Relaxed structures: P21/c MoO2(10-1) on F-43m BAs(110)

3 cells of MoO2(10-1) on 5 of BAs(110), with [010] along [001]; the film is strained by +1.2% and −1.7% in the plane and +0.6% along its normal. The learned potential PET-MAD placed the film on the substrate, for up to three pairs of terminations. DFT then relaxed up to 6 Å on each side of the interface, with the rest of the substrate held and the rest of the film rigid, and the same atoms of each slab alone.

The interface (70 As, 70 B, 30 Mo and 60 O atoms), relaxed in r2SCAN+rVV10:
230
Lattice="0 4.7805 0 -16.9015 0 0 0 0 50.4" pbc="T T F"
As -13.525 1.116 7.521
As -10.144 1.116 7.521
As -6.764 1.116 7.521
As -3.384 1.116 7.521
As -0.004 1.116 7.521
B -15.214 2.119 8.048
B -11.834 2.119 8.048
B -8.454 2.119 8.048
B -5.073 2.119 8.048
B -1.693 2.119 8.048
B -13.522 4.776 9.347
B -10.142 4.776 9.347
B -6.762 4.776 9.347
B -3.381 4.776 9.347
B -0.001 4.776 9.347
As -15.211 3.611 9.362
As -11.831 3.611 9.362
As -8.451 3.611 9.362
As -5.071 3.611 9.362
As -1.69 3.611 9.362
As -16.899 1.188 11.048
As -13.519 1.188 11.048
As -10.138 1.188 11.048
As -6.758 1.188 11.048
As -3.378 1.188 11.048
B -15.209 2.383 11.065
B -11.828 2.383 11.065
B -8.448 2.383 11.065
B -5.068 2.383 11.065
B -1.688 2.383 11.065
B -13.521 0 12.741
B -10.141 0 12.741
B -6.761 0 12.741
B -3.38 0 12.741
B 0 0 12.741
As -15.211 3.585 12.741
As -11.831 3.585 12.741
As -8.451 3.585 12.741
As -5.07 3.585 12.741
As -1.69 3.585 12.741
As -13.521 1.195 14.431
As -10.141 1.195 14.431
As -6.761 1.195 14.431
As -3.38 1.195 14.431
As 0 1.195 14.431
B -15.211 2.39 14.431
B -11.831 2.39 14.431
B -8.451 2.39 14.431
B -5.07 2.39 14.431
B -1.69 2.39 14.431
B -13.521 0 16.121
B -10.141 0 16.121
B -6.761 0 16.121
B -3.38 0 16.121
B 0 0 16.121
As -15.211 3.585 16.121
As -11.831 3.585 16.121
As -8.451 3.585 16.121
As -5.07 3.585 16.121
As -1.69 3.585 16.121
As -13.521 1.195 17.811
As -10.141 1.195 17.811
As -6.761 1.195 17.811
As -3.38 1.195 17.811
As 0 1.195 17.811
B -15.211 2.39 17.811
B -11.831 2.39 17.811
B -8.451 2.39 17.811
B -5.07 2.39 17.811
B -1.69 2.39 17.811
B -13.521 0 19.501
B -10.141 0 19.501
B -6.761 0 19.501
B -3.38 0 19.501
B 0 0 19.501
As -15.211 3.585 19.501
As -11.831 3.585 19.501
As -8.451 3.585 19.501
As -5.07 3.585 19.501
As -1.69 3.585 19.501
As -13.521 1.195 21.191
As -10.141 1.195 21.191
As -6.761 1.195 21.191
As -3.38 1.195 21.191
As 0 1.195 21.191
B -15.211 2.39 21.191
B -11.831 2.39 21.191
B -8.451 2.39 21.191
B -5.07 2.39 21.191
B -1.69 2.39 21.191
B -13.521 0 22.881
B -10.141 0 22.881
B -6.761 0 22.881
B -3.38 0 22.881
B 0 0 22.881
As -15.211 3.585 22.881
As -11.831 3.585 22.881
As -8.451 3.585 22.881
As -5.07 3.585 22.881
As -1.69 3.585 22.881
As -13.521 1.195 24.572
As -10.141 1.195 24.572
As -6.761 1.195 24.572
As -3.38 1.195 24.572
As 0 1.195 24.572
B -15.211 2.39 24.572
B -11.831 2.39 24.572
B -8.451 2.39 24.572
B -5.07 2.39 24.572
B -1.69 2.39 24.572
As -8.447 3.589 26.227
As -5.077 3.581 26.239
B -10.125 4.776 26.239
B -6.762 4.767 26.221
B -3.393 4.762 26.25
B -16.898 0.014 26.311
B -13.512 0.014 26.278
As -15.205 3.584 26.309
As -11.814 3.598 26.254
As -1.694 3.58 26.273
As -13.457 1.237 27.947
As -10.094 1.187 27.903
As -6.771 1.194 27.858
As -3.439 1.161 27.92
B -11.745 2.407 27.929
B -8.436 2.398 27.896
B -5.102 2.384 27.911
As -0.006 1.206 28.034
B -1.766 2.363 27.953
B -15.171 2.446 28.091
B -6.778 4.778 29.546
As -8.41 3.538 29.605
As -5.185 3.492 29.642
B -13.235 0.056 29.658
B -9.986 0.098 29.691
B -3.626 0.055 29.712
As -11.63 3.532 29.655
As -1.915 3.493 29.657
As -15.074 3.708 29.797
B -0.318 4.776 29.771
O -6.795 0.833 30.696
O -12.807 0.899 30.721
O -0.837 0.776 30.831
O -9.848 0.987 30.805
O -3.82 0.953 30.803
O -15.378 1.196 31.147
Mo -8.081 2.012 31.708
Mo -11.353 1.988 31.808
Mo -5.579 1.961 31.801
Mo -2.333 1.999 31.765
Mo -13.819 2.142 31.839
Mo -16.808 1.918 32.119
O -9.712 3.014 32.633
O -3.958 3.002 32.644
O -6.881 3.111 32.822
O -15.329 3.111 32.857
O -12.534 3.187 32.887
O -1.262 3.134 32.971
O -8.297 0.708 33.122
O -2.63 0.702 33.196
O -11.178 0.626 33.301
O -5.516 0.601 33.278
O -13.929 0.817 33.256
O -16.825 0.667 33.494
Mo -9.579 4.359 34.124
Mo -3.954 4.353 34.144
Mo -15.173 4.419 34.258
Mo -7.078 4.435 34.295
Mo -1.48 4.437 34.4
Mo -12.677 4.495 34.356
O -11.11 3.45 35.198
O -5.489 3.429 35.181
O -8.384 3.331 35.335
O -16.739 3.462 35.251
O -2.776 3.322 35.375
O -13.978 3.353 35.388
O -9.734 0.944 35.581
O -4.104 0.939 35.593
O -15.368 0.951 35.639
O -7.001 1.041 35.731
O -12.629 1.07 35.776
O -1.371 1.056 35.785
Mo -16.663 2.064 36.617
Mo -11.03 2.064 36.617
Mo -5.396 2.064 36.617
Mo -14.18 1.98 36.788
Mo -8.546 1.98 36.788
Mo -2.912 1.98 36.788
O -12.582 2.974 37.67
O -6.948 2.974 37.67
O -1.314 2.974 37.67
O -15.465 3.067 37.843
O -9.831 3.067 37.843
O -4.197 3.067 37.843
O -16.812 0.703 38.035
O -11.178 0.703 38.035
O -5.544 0.703 38.035
O -14.093 0.589 38.203
O -8.46 0.589 38.203
O -2.826 0.589 38.203
Mo -12.491 4.375 39.057
Mo -6.857 4.375 39.057
Mo -1.224 4.375 39.057
Mo -15.63 4.425 39.19
Mo -9.996 4.425 39.19
Mo -4.362 4.425 39.19
O -14.005 3.431 40.144
O -8.371 3.431 40.144
O -2.737 3.431 40.144
O -11.303 3.336 40.27
O -5.669 3.336 40.27
O -0.035 3.336 40.27
O -12.646 0.915 40.542
O -7.012 0.915 40.542
O -1.379 0.915 40.542
O -15.508 0.945 40.742
O -9.875 0.945 40.742
O -4.241 0.945 40.742
Mo -14.005 2.092 41.454
Mo -8.371 2.092 41.454
Mo -2.737 2.092 41.454
Mo -11.401 2.035 41.618
Mo -5.768 2.035 41.618
Mo -0.134 2.035 41.618
O -15.484 2.678 42.545
O -9.85 2.678 42.545
O -4.216 2.678 42.545
O -12.777 2.071 42.919
O -7.143 2.071 42.919
O -1.509 2.071 42.919

The strained slab of P21/c MoO2(10-1) alone (30 Mo and 60 O atoms), relaxed in r2SCAN+rVV10:
90
Lattice="0 4.7805 0 -16.9015 0 0 0 0 25.6" pbc="T T F"
O -12.352 2.139 6.603
O -6.718 2.14 6.603
O -1.084 2.14 6.603
O -15.295 1.191 7.059
O -9.661 1.192 7.059
O -4.027 1.192 7.059
Mo -13.76 2 7.826
Mo -8.126 2 7.826
Mo -2.492 2 7.826
Mo -16.757 1.93 8.052
Mo -11.123 1.93 8.052
Mo -5.489 1.93 8.052
O -15.273 3.07 8.753
O -9.639 3.07 8.753
O -4.005 3.07 8.753
O -12.506 3.111 8.962
O -6.873 3.111 8.962
O -1.239 3.111 8.962
O -13.851 0.745 9.277
O -8.217 0.745 9.277
O -2.584 0.745 9.277
O -16.774 0.605 9.394
O -11.14 0.605 9.394
O -5.506 0.605 9.394
Mo -15.153 4.399 10.312
Mo -9.519 4.4 10.312
Mo -3.885 4.399 10.311
Mo -12.68 4.431 10.435
Mo -7.046 4.431 10.435
Mo -1.413 4.431 10.435
O -16.704 3.431 11.284
O -11.071 3.431 11.284
O -5.437 3.432 11.284
O -13.978 3.322 11.472
O -8.344 3.322 11.472
O -2.71 3.322 11.472
O -15.327 0.935 11.694
O -9.693 0.935 11.694
O -4.059 0.935 11.694
O -12.589 1.035 11.864
O -6.955 1.036 11.863
O -1.321 1.036 11.863
Mo -16.619 2.053 12.716
Mo -10.986 2.053 12.716
Mo -5.352 2.053 12.716
Mo -14.136 1.969 12.887
Mo -8.502 1.969 12.887
Mo -2.868 1.969 12.887
O -12.538 2.963 13.769
O -6.904 2.963 13.769
O -1.27 2.963 13.769
O -15.421 3.055 13.942
O -9.787 3.055 13.942
O -4.153 3.055 13.942
O -16.768 0.691 14.134
O -11.134 0.691 14.134
O -5.5 0.691 14.134
O -14.049 0.577 14.302
O -8.415 0.577 14.302
O -2.782 0.577 14.302
Mo -12.447 4.363 15.156
Mo -6.813 4.363 15.156
Mo -1.18 4.363 15.156
Mo -15.586 4.413 15.289
Mo -9.952 4.413 15.289
Mo -4.319 4.413 15.289
O -13.961 3.42 16.243
O -8.327 3.42 16.243
O -2.693 3.42 16.243
O -16.892 3.324 16.369
O -11.258 3.324 16.369
O -5.625 3.324 16.369
O -12.602 0.903 16.641
O -6.968 0.903 16.641
O -1.335 0.903 16.641
O -15.464 0.933 16.841
O -9.831 0.933 16.841
O -4.197 0.933 16.841
Mo -13.961 2.08 17.553
Mo -8.327 2.08 17.553
Mo -2.693 2.08 17.553
Mo -11.357 2.023 17.717
Mo -5.723 2.023 17.717
Mo -0.09 2.023 17.717
O -15.44 2.666 18.644
O -9.806 2.666 18.644
O -4.172 2.666 18.644
O -12.733 2.059 19.018
O -7.099 2.059 19.018
O -1.465 2.059 19.018
